Relaxed structures from a DFT study of a Si dangling bond (backed by two C and one N) near the interface of nitrided SiO2 on 4H-SiC(11-20)

They can include metastable forms and reference structures, such as a clean host or a free molecule. Learned potentials proposed many of the starting structures, and made any amorphous part.

A reaction's end (C68H5N12O60Si107, charge +1), relaxed in r2SCAN:
252
Lattice="10.6618 0 0 0 10.0772 0 0.2082 1.0451 27.3764" pbc="T T T"
Si 2.632 0.17 0.592
C 2.722 2.13 0.557
Si 0.947 2.881 0.63
Si 8.014 0.401 0.721
Si 9.948 5.386 0.681
Si 6.193 7.817 0.706
C 6.3 9.69 0.698
Si 6.266 2.854 0.777
Si 4.585 5.286 0.77
Si 0.932 7.841 0.768
N 1.002 9.604 0.849
N 7.851 2.151 0.908
N 0.873 4.643 0.852
N 6.209 4.606 0.895
N 4.62 7.037 0.905
N 10.007 7.136 0.9
C 0.039 2.128 2.131
C 8.931 4.668 2.125
C 3.615 9.659 2.125
Si 0.072 0.239 2.165
Si 5.373 0.264 2.193
C 5.345 2.147 2.242
Si 3.58 2.744 2.195
Si 8.91 2.778 2.171
C 3.58 4.641 2.216
Si 1.817 5.273 2.199
Si 7.162 5.285 2.192
C 1.87 7.154 2.22
C 7.201 7.172 2.15
Si 3.641 7.753 2.203
Si 8.975 7.8 2.176
C 8.959 9.701 2.155
Si 2.716 0.218 3.703
Si 8.066 0.248 3.728
C 2.691 2.118 3.724
C 8.061 2.151 3.749
Si 0.916 2.752 3.716
C 0.931 4.644 3.748
Si 9.818 5.283 3.723
C 9.826 7.184 3.749
Si 0.953 7.794 3.749
Si 6.294 7.799 3.726
C 0.936 9.686 3.738
C 6.283 9.691 3.726
Si 6.269 2.767 3.756
C 6.281 4.661 3.758
Si 4.491 5.274 3.755
C 4.513 7.175 3.764
Si 0.057 0.239 5.275
Si 5.391 0.239 5.264
C 0.048 2.133 5.275
C 5.379 2.134 5.287
Si 3.597 2.751 5.267
Si 8.936 2.761 5.283
C 3.6 4.64 5.289
C 8.935 4.651 5.278
Si 1.823 5.273 5.28
Si 7.16 5.283 5.284
C 1.837 7.17 5.288
C 7.171 7.177 5.275
Si 3.616 7.797 5.283
Si 8.946 7.8 5.28
C 3.611 9.685 5.262
C 8.942 9.688 5.276
C 2.714 2.132 6.819
C 8.046 2.137 6.829
Si 0.938 2.755 6.81
Si 6.268 2.761 6.816
C 0.937 4.644 6.826
C 6.271 4.65 6.827
Si 4.492 5.277 6.818
Si 9.827 5.28 6.815
C 4.5 7.173 6.827
C 9.832 7.173 6.823
Si 0.947 7.796 6.815
Si 6.276 7.799 6.804
C 0.945 9.684 6.825
C 6.275 9.687 6.81
Si 2.72 10.316 6.805
Si 8.052 10.319 6.81
C 7.168 7.174 8.346
Si 8.943 7.796 8.348
Si 5.385 10.32 8.339
C 5.379 2.137 8.355
C 10.712 2.131 8.359
Si 3.602 2.757 8.355
Si 8.936 2.755 8.361
C 3.602 4.646 8.362
C 8.934 4.645 8.37
Si 1.827 5.277 8.353
Si 7.159 5.282 8.353
C 1.836 7.171 8.355
Si 3.611 7.799 8.355
C 3.608 9.688 8.357
C 8.943 9.685 8.357
Si 10.719 10.314 8.362
C 2.711 2.133 9.911
C 8.043 2.134 9.911
Si 0.933 2.748 9.895
Si 6.264 2.762 9.883
C 0.933 4.638 9.903
C 6.27 4.651 9.899
Si 4.492 5.281 9.887
Si 9.824 5.275 9.898
C 4.506 7.177 9.902
C 9.837 7.167 9.893
Si 0.954 7.793 9.883
Si 6.282 7.802 9.871
C 0.947 9.681 9.92
C 6.277 9.689 9.877
Si 2.723 10.314 9.898
Si 8.055 10.314 9.889
C 10.707 2.124 11.443
C 5.383 2.151 11.422
Si 3.591 2.761 11.447
C 3.609 4.654 11.434
Si 1.826 5.267 11.423
Si 7.141 5.29 11.425
C 1.844 7.17 11.415
C 7.175 7.183 11.411
Si 3.628 7.8 11.438
Si 8.959 7.795 11.415
C 8.944 9.684 11.44
Si 5.397 10.326 11.401
Si 8.924 2.734 11.45
C 8.916 4.634 11.479
C 3.611 9.695 11.452
Si 10.723 10.301 11.467
Si 9.859 5.293 12.94
C 6.292 9.7 12.944
C 2.673 2.142 13.038
C 8.018 2.118 13.028
Si 0.902 2.706 13.002
Si 6.244 2.766 12.976
C 0.916 4.617 13.008
C 6.257 4.663 13.005
Si 4.47 5.294 12.981
C 4.553 7.175 13.009
C 9.881 7.156 12.975
Si 1.006 7.783 12.97
Si 6.309 7.817 12.95
Si 2.714 10.332 13
Si 8.071 10.286 12.995
C 0.957 9.665 13.074
N 2.023 7.106 14.236
N 10.599 1.979 14.323
N 5.232 2.145 14.263
N 3.502 4.624 14.306
N 7.316 7.163 14.269
N 9.017 9.582 14.343
Si 1.912 5.377 14.41
Si 7.149 5.441 14.434
Si 8.933 7.835 14.436
Si 5.355 10.456 14.375
Si 9.012 2.658 14.505
Si 3.646 2.868 14.471
Si 3.6 7.828 14.479
C 3.657 9.69 14.482
Si 10.624 10.299 14.568
C 8.965 4.637 14.671
H 3.147 10.044 15.389
H 8.459 4.355 15.622
O 6.369 10.109 15.572
H 8.424 2.21 15.785
O 6.44 4.966 15.803
O 0.974 5.181 15.757
O 9.659 7.145 15.752
O 4.193 7.314 15.899
O 3.14 2.523 15.994
Si 10.081 5.585 15.985
O 0.455 9.878 16.083
O 4.134 4.685 17.123
Si 5.708 5.063 17.24
Si 6.401 10.017 17.16
Si 3.327 3.313 17.42
O 9.577 5.098 17.431
Si 4.624 7.611 17.431
O 5.126 9.134 17.603
O 7.772 9.325 17.59
O 6.423 1.423 17.747
Si 0.532 9.973 17.726
O 5.823 6.575 17.776
O 0.362 1.45 18.106
O 1.889 3.564 18.078
O 6.41 3.999 18.218
O 1.96 9.466 18.284
O 3.399 7.352 18.446
O 4.228 2.502 18.501
O 10.079 9.131 18.56
Si 5.838 2.563 18.706
Si 0.933 2.648 19.017
Si 9.891 5.033 19.033
Si 8.527 9.276 19.016
O 0.456 6.046 19.343
O 10.313 3.533 19.443
Si 2.749 8.525 19.353
O 7.887 8.02 19.799
O 8.622 5.5 19.921
O 8.272 10.592 19.933
O 3.971 9.306 20.056
O 6.324 2.335 20.207
O 1.802 2.132 20.267
O 1.79 7.931 20.512
Si 0.671 6.804 20.77
Si 8.434 6.875 20.79
Si 7.219 1.21 20.963
O 9.904 7.418 21.236
Si 4.571 9.782 21.478
O 6.155 10.157 21.452
Si 2.344 1.822 21.749
O 3.748 1.043 21.822
O 1.047 5.727 21.918
O 7.465 6.634 22.044
O 8.071 1.97 22.11
O 1.178 0.951 22.466
O 4.308 8.589 22.534
O 2.63 3.162 22.616
O 9.697 4.118 22.639
O 7.013 4.222 22.932
Si 8.338 3.282 23.037
Si 0.188 5.156 23.177
Si 6.838 5.795 23.3
O 5.301 6.304 23.552
Si 4.942 7.882 23.841
O 10.175 6.364 23.979
O 6.396 8.531 24.05
Si 1.021 10.831 24.066
Si 2.316 3.384 24.191
O 1.211 4.543 24.256
O 10.131 10.713 24.429
O 1.908 9.576 24.522
O 8.594 2.789 24.564
O 7.686 5.982 24.676
O 1.647 2.05 24.811
O 7.558 10.527 25.013
O 3.608 3.732 25.08
Si 9.093 6.66 25.121
O 4.011 8.22 25.134
O 8.886 8.26 25.051
Si 8.896 1.332 25.189
Si 7.431 8.937 25.195
Si 2.851 9.167 25.768
Si 4.045 3.99 26.611
O 9.531 6.12 26.584
O 6.901 8.398 26.618
O 3.392 10.488 26.611
O 9.172 1.317 26.777
O 5.597 3.472 26.826
H 0.407 3.614 26.776
O 4.111 5.618 26.839
O 1.89 8.363 26.796
H 5.97 11.081 27.183

A reaction's end (C68H5N12O60Si107, charge +1), relaxed in r2SCAN:
252
Lattice="10.6618 0 0 0 10.0772 0 0.2082 1.0451 27.3764" pbc="T T T"
Si 2.63 0.171 0.593
C 2.721 2.131 0.558
Si 0.945 2.881 0.631
Si 8.013 0.401 0.722
Si 9.947 5.387 0.68
Si 6.192 7.817 0.707
C 6.299 9.69 0.699
Si 6.265 2.854 0.778
Si 4.584 5.286 0.772
Si 0.93 7.842 0.768
N 7.85 2.151 0.91
N 0.872 4.643 0.853
N 6.208 4.606 0.896
N 4.619 7.038 0.906
N 10.006 7.137 0.9
N 1.001 9.605 0.85
C 0.038 2.128 2.132
C 8.931 4.668 2.125
C 3.614 9.659 2.126
Si 0.071 0.239 2.167
Si 5.371 0.264 2.194
C 5.344 2.147 2.243
Si 3.579 2.745 2.196
Si 8.909 2.778 2.173
C 3.579 4.642 2.217
Si 1.816 5.273 2.199
Si 7.161 5.285 2.193
C 1.87 7.154 2.22
C 7.2 7.172 2.151
Si 3.641 7.753 2.203
Si 8.975 7.8 2.177
C 8.958 9.701 2.156
Si 2.715 0.219 3.705
Si 8.065 0.248 3.729
C 2.69 2.118 3.725
Si 0.915 2.752 3.718
C 0.931 4.644 3.749
Si 9.818 5.283 3.723
C 9.826 7.184 3.75
Si 0.953 7.794 3.75
Si 6.294 7.799 3.727
C 0.934 9.687 3.74
C 6.282 9.691 3.727
C 8.06 2.151 3.752
Si 6.268 2.767 3.757
C 6.281 4.661 3.759
Si 4.491 5.274 3.756
C 4.513 7.175 3.765
Si 0.056 0.239 5.277
Si 5.39 0.239 5.265
C 0.046 2.133 5.277
C 5.377 2.134 5.287
Si 3.596 2.751 5.268
Si 8.935 2.761 5.287
C 3.6 4.64 5.29
C 8.935 4.651 5.277
Si 1.823 5.273 5.28
Si 7.161 5.283 5.285
C 1.837 7.17 5.289
C 7.171 7.177 5.275
Si 3.616 7.796 5.284
Si 8.945 7.8 5.28
C 3.61 9.685 5.264
C 8.941 9.689 5.277
C 2.712 2.132 6.819
C 8.044 2.136 6.835
Si 0.936 2.756 6.812
Si 6.266 2.761 6.815
C 0.938 4.644 6.827
C 6.272 4.649 6.828
Si 4.494 5.276 6.819
Si 9.828 5.279 6.814
C 4.5 7.172 6.828
C 9.832 7.173 6.823
Si 0.947 7.796 6.816
Si 6.276 7.798 6.806
C 0.943 9.685 6.828
C 6.273 9.686 6.811
Si 2.718 10.316 6.807
Si 8.05 10.318 6.811
C 7.169 7.173 8.347
Si 8.944 7.795 8.348
Si 5.384 10.318 8.339
C 5.378 2.135 8.351
C 10.707 2.131 8.363
Si 3.6 2.758 8.354
Si 8.933 2.757 8.368
C 3.605 4.646 8.363
C 8.937 4.644 8.367
Si 1.829 5.277 8.354
Si 7.163 5.28 8.354
C 1.837 7.172 8.355
Si 3.613 7.798 8.357
C 3.606 9.687 8.358
C 8.94 9.685 8.357
Si 10.716 10.315 8.363
C 2.7 2.132 9.906
C 8.042 2.135 9.934
Si 0.928 2.753 9.894
Si 6.261 2.762 9.876
C 0.939 4.641 9.903
C 6.275 4.648 9.901
Si 4.5 5.28 9.889
Si 9.827 5.274 9.896
C 4.509 7.176 9.902
C 9.84 7.165 9.888
Si 0.955 7.793 9.884
Si 6.285 7.796 9.876
C 0.942 9.683 9.923
C 6.276 9.685 9.877
Si 2.718 10.313 9.899
Si 8.052 10.313 9.888
C 5.352 2.137 11.391
Si 3.578 2.765 11.434
C 3.623 4.655 11.434
Si 1.841 5.274 11.421
Si 7.152 5.284 11.434
C 1.848 7.178 11.415
C 7.179 7.175 11.415
Si 3.631 7.796 11.441
Si 8.966 7.788 11.413
C 8.941 9.677 11.428
Si 5.386 10.308 11.398
C 10.704 2.127 11.458
Si 8.938 2.764 11.464
C 8.931 4.645 11.47
C 3.603 9.691 11.453
Si 10.716 10.303 11.468
Si 6.172 2.77 12.925
C 6.277 9.665 12.945
C 2.678 2.147 13.032
C 7.923 2.055 12.96
Si 0.927 2.741 12.982
C 0.945 4.634 12.986
C 6.276 4.65 13.022
Si 4.482 5.288 12.994
Si 9.869 5.3 12.959
C 4.552 7.164 13.012
C 9.892 7.179 12.964
Si 1.002 7.795 12.969
Si 6.313 7.777 12.967
Si 8.049 10.235 12.97
Si 2.712 10.338 13.001
C 0.949 9.687 13.081
H 7.995 2.265 14.055
N 5.221 2.14 14.245
N 2.019 7.119 14.238
N 3.5 4.628 14.315
N 7.333 7.125 14.277
N 9.003 9.601 14.336
N 10.644 2.029 14.364
Si 1.904 5.388 14.415
Si 8.934 7.836 14.432
Si 5.351 10.449 14.369
Si 3.642 2.875 14.472
Si 7.238 5.372 14.486
Si 3.599 7.825 14.478
C 3.653 9.689 14.482
C 9.055 4.731 14.602
Si 10.608 10.306 14.57
Si 9.361 2.964 14.937
H 3.146 10.041 15.391
O 6.375 10.143 15.572
O 0.941 5.197 15.747
O 6.486 4.904 15.83
O 9.669 7.202 15.766
O 4.195 7.314 15.896
O 3.139 2.522 15.994
Si 10.03 5.62 15.971
H 8.658 2.353 16.081
O 0.436 9.903 16.085
O 4.159 4.677 17.122
Si 5.738 5.048 17.247
Si 6.404 10.029 17.16
Si 3.337 3.317 17.419
O 9.56 5.114 17.425
Si 4.639 7.604 17.424
O 5.139 9.131 17.594
O 7.782 9.347 17.587
Si 0.536 9.98 17.73
O 6.423 1.434 17.754
O 5.842 6.571 17.758
O 0.38 1.462 18.099
O 1.898 3.578 18.074
O 6.405 4.004 18.272
O 1.965 9.459 18.272
O 3.417 7.349 18.444
O 4.222 2.494 18.505
O 10.083 9.149 18.57
Si 5.83 2.562 18.726
Si 0.942 2.664 19.015
Si 9.885 5.045 19.021
Si 8.527 9.285 19.019
O 0.451 6.057 19.334
Si 2.757 8.521 19.345
O 10.314 3.544 19.426
O 7.888 8.022 19.79
O 8.624 5.504 19.926
O 8.267 10.594 19.942
O 3.974 9.307 20.052
O 6.301 2.315 20.229
O 1.802 2.146 20.269
O 1.794 7.93 20.504
Si 0.669 6.81 20.762
Si 8.434 6.881 20.789
Si 7.212 1.202 20.978
O 9.904 7.43 21.231
Si 4.569 9.777 21.479
O 6.156 10.141 21.468
Si 2.347 1.826 21.749
O 3.747 1.041 21.817
O 1.04 5.729 21.91
O 7.467 6.643 22.045
O 8.067 1.967 22.119
O 1.178 0.957 22.465
O 4.298 8.585 22.535
O 2.638 3.163 22.617
O 9.699 4.113 22.64
O 7.016 4.227 22.928
Si 8.337 3.284 23.039
Si 0.188 5.158 23.173
Si 6.838 5.799 23.298
O 5.3 6.305 23.55
Si 4.937 7.882 23.841
O 10.172 6.365 23.975
O 6.389 8.534 24.053
Si 1.019 10.837 24.065
Si 2.318 3.388 24.19
O 1.216 4.551 24.25
O 10.129 10.719 24.428
O 1.905 9.582 24.522
O 8.589 2.793 24.569
O 7.684 5.984 24.676
O 1.644 2.057 24.81
O 8.883 8.262 25.047
O 7.556 10.529 25.012
O 3.609 3.734 25.081
Si 9.091 6.662 25.119
O 4.005 8.219 25.134
Si 8.894 1.335 25.19
Si 7.428 8.939 25.194
Si 2.847 9.169 25.768
Si 4.045 3.99 26.612
O 9.532 6.123 26.582
O 6.902 8.399 26.619
O 3.39 10.489 26.612
O 9.171 1.317 26.778
O 5.597 3.472 26.828
H 0.406 3.614 26.777
O 4.111 5.619 26.84
O 1.886 8.365 26.795
H 5.969 11.082 27.184

A reaction's end (C68H5N12O60Si107, charge +1), relaxed in HSE06:
252
Lattice="10.6618 0 0 0 10.0772 0 0.2082 1.0451 27.3764" pbc="T T T"
Si 2.63 0.165 0.611
C 2.721 2.126 0.579
Si 8.011 0.401 0.737
Si 0.948 2.878 0.652
Si 9.95 5.384 0.695
Si 6.196 7.812 0.725
C 6.301 9.686 0.716
Si 6.261 2.849 0.799
Si 4.588 5.279 0.795
Si 0.937 7.838 0.784
N 7.845 2.146 0.931
N 0.871 4.638 0.871
N 6.208 4.598 0.917
N 4.628 7.029 0.927
N 10.014 7.13 0.92
N 1.005 9.6 0.87
C 0.037 2.123 2.146
C 8.932 4.663 2.137
C 3.617 9.653 2.138
Si 0.073 0.234 2.181
Si 5.373 0.259 2.209
Si 3.578 2.738 2.211
Si 8.908 2.772 2.187
C 3.578 4.635 2.234
Si 1.816 5.268 2.213
Si 7.162 5.279 2.209
C 1.876 7.148 2.232
C 7.206 7.166 2.164
Si 3.647 7.746 2.217
Si 8.981 7.794 2.19
C 8.961 9.696 2.166
C 5.342 2.14 2.26
Si 2.717 0.213 3.713
Si 8.067 0.243 3.736
C 2.689 2.111 3.736
Si 0.915 2.746 3.726
Si 9.82 5.278 3.731
Si 6.298 7.793 3.735
C 0.937 9.681 3.749
C 6.286 9.685 3.736
C 8.06 2.145 3.761
Si 6.269 2.762 3.768
C 0.931 4.639 3.759
C 6.282 4.655 3.77
Si 4.493 5.269 3.766
C 4.518 7.169 3.776
C 9.831 7.178 3.76
Si 0.956 7.788 3.758
Si 0.058 0.234 5.282
Si 5.392 0.234 5.27
C 0.046 2.128 5.282
C 5.377 2.129 5.294
Si 3.597 2.745 5.273
Si 8.937 2.756 5.29
C 3.601 4.635 5.296
C 8.937 4.646 5.283
Si 1.825 5.268 5.286
Si 7.163 5.279 5.291
C 1.842 7.165 5.293
C 7.176 7.172 5.28
Si 3.619 7.792 5.29
Si 8.948 7.795 5.286
C 3.613 9.68 5.268
C 8.944 9.684 5.282
C 2.713 2.127 6.822
C 8.044 2.132 6.832
Si 0.938 2.751 6.812
Si 6.268 2.756 6.818
C 0.939 4.639 6.828
C 6.272 4.645 6.83
Si 4.495 5.272 6.82
Si 9.829 5.276 6.816
C 4.504 7.168 6.83
C 9.837 7.168 6.825
Si 0.95 7.792 6.816
Si 6.279 7.795 6.806
C 0.946 9.68 6.828
C 6.276 9.682 6.812
Si 2.72 10.312 6.807
Si 8.052 10.315 6.812
C 7.171 7.17 8.343
Si 8.946 7.792 8.346
Si 5.386 10.316 8.337
C 5.378 2.132 8.353
C 10.711 2.127 8.357
Si 3.602 2.753 8.354
Si 8.936 2.751 8.358
C 3.603 4.642 8.36
C 8.935 4.641 8.368
Si 1.829 5.273 8.351
Si 7.162 5.278 8.351
C 1.84 7.166 8.352
Si 3.614 7.794 8.354
C 3.61 9.684 8.354
C 8.945 9.681 8.355
Si 10.72 10.311 8.361
C 2.711 2.129 9.906
C 8.042 2.13 9.904
Si 0.933 2.744 9.888
Si 6.264 2.758 9.876
C 0.934 4.635 9.897
C 6.271 4.647 9.893
Si 4.494 5.278 9.881
Si 9.826 5.271 9.893
C 4.511 7.173 9.897
C 9.841 7.163 9.886
Si 0.957 7.79 9.875
Si 6.284 7.799 9.864
C 0.949 9.678 9.916
C 6.279 9.685 9.872
Si 2.724 10.311 9.892
Si 8.056 10.311 9.882
C 5.381 2.147 11.411
C 10.705 2.12 11.431
Si 8.923 2.731 11.44
Si 3.591 2.758 11.439
C 3.61 4.651 11.423
Si 1.828 5.264 11.412
Si 7.143 5.288 11.416
C 1.849 7.167 11.402
C 7.179 7.18 11.399
Si 3.632 7.797 11.43
Si 8.962 7.792 11.404
C 3.613 9.692 11.442
C 8.946 9.681 11.429
Si 5.398 10.323 11.392
C 8.916 4.631 11.471
Si 10.723 10.298 11.46
Si 9.861 5.292 12.927
Si 6.313 7.814 12.934
C 6.296 9.697 12.933
C 2.671 2.139 13.024
C 8.017 2.116 13.013
Si 0.901 2.703 12.986
Si 6.242 2.763 12.96
C 0.917 4.613 12.991
C 6.258 4.66 12.992
Si 4.471 5.291 12.966
C 4.558 7.172 12.998
C 9.887 7.154 12.957
Si 1.009 7.782 12.952
Si 2.715 10.33 12.985
Si 8.074 10.284 12.981
C 0.958 9.664 13.063
N 5.229 2.142 14.241
N 2.028 7.103 14.211
N 7.325 7.159 14.245
N 10.596 1.977 14.301
N 3.5 4.621 14.285
N 9.02 9.579 14.324
Si 1.915 5.376 14.385
Si 7.158 5.44 14.415
Si 8.937 7.833 14.411
Si 5.354 10.455 14.358
Si 9.014 2.661 14.482
Si 3.647 2.868 14.454
Si 3.6 7.827 14.463
C 3.657 9.69 14.463
C 8.969 4.637 14.649
Si 10.622 10.301 14.555
H 3.149 10.044 15.369
H 8.478 4.364 15.611
O 6.357 10.114 15.565
O 0.975 5.186 15.729
O 9.661 7.147 15.725
H 8.429 2.22 15.765
O 6.458 4.975 15.789
O 4.174 7.325 15.892
O 3.148 2.531 15.979
Si 10.089 5.594 15.961
O 0.448 9.895 16.076
O 4.144 4.687 17.096
Si 5.714 5.07 17.218
Si 6.384 10.022 17.153
Si 3.334 3.322 17.402
O 9.591 5.12 17.41
Si 4.615 7.613 17.42
O 5.111 9.137 17.59
O 7.747 9.332 17.599
O 6.409 1.429 17.734
Si 0.531 9.977 17.719
O 5.818 6.581 17.751
O 0.401 1.45 18.111
O 1.902 3.571 18.069
O 6.412 4.007 18.197
O 1.943 9.432 18.278
O 3.406 7.346 18.447
O 4.232 2.518 18.487
O 10.059 9.16 18.545
Si 5.838 2.576 18.69
Si 0.945 2.663 19.012
Si 9.894 5.043 19.013
Si 8.514 9.293 19.016
O 0.46 6.041 19.346
O 10.31 3.539 19.406
Si 2.743 8.511 19.352
O 7.896 8.032 19.803
O 8.625 5.513 19.896
O 8.26 10.604 19.935
O 3.955 9.301 20.057
O 6.324 2.352 20.189
O 1.793 2.178 20.286
O 1.792 7.912 20.514
Si 0.671 6.793 20.774
Si 8.437 6.876 20.78
Si 7.207 1.229 20.957
O 9.905 7.409 21.234
O 6.138 10.181 21.439
Si 4.561 9.791 21.471
O 3.733 1.046 21.808
Si 2.341 1.842 21.758
O 1.036 5.72 21.926
O 7.468 6.628 22.031
O 8.053 1.99 22.105
O 1.176 0.973 22.479
O 4.316 8.607 22.537
O 2.653 3.166 22.636
O 9.683 4.126 22.662
O 7.004 4.234 22.943
Si 8.323 3.29 23.045
Si 0.182 5.159 23.19
Si 6.84 5.81 23.298
O 5.305 6.324 23.549
Si 4.939 7.898 23.844
O 10.185 6.368 24
O 6.392 8.539 24.069
Si 1.017 10.847 24.076
Si 2.323 3.391 24.204
O 1.211 4.541 24.257
O 10.129 10.734 24.442
O 1.893 9.589 24.538
O 8.57 2.785 24.566
O 7.692 5.996 24.669
O 1.651 2.059 24.82
O 7.558 10.524 25.03
O 3.603 3.741 25.106
Si 9.096 6.666 25.133
O 3.998 8.235 25.128
O 8.883 8.263 25.067
Si 8.887 1.338 25.201
Si 7.428 8.937 25.212
Si 2.841 9.176 25.776
Si 4.044 3.989 26.635
O 9.531 6.128 26.596
O 6.902 8.403 26.636
O 3.383 10.489 26.626
O 9.16 1.331 26.787
H 0.414 3.614 26.795
O 1.888 8.37 26.807
O 5.593 3.469 26.85
O 4.114 5.614 26.866
H 5.97 11.076 27.202
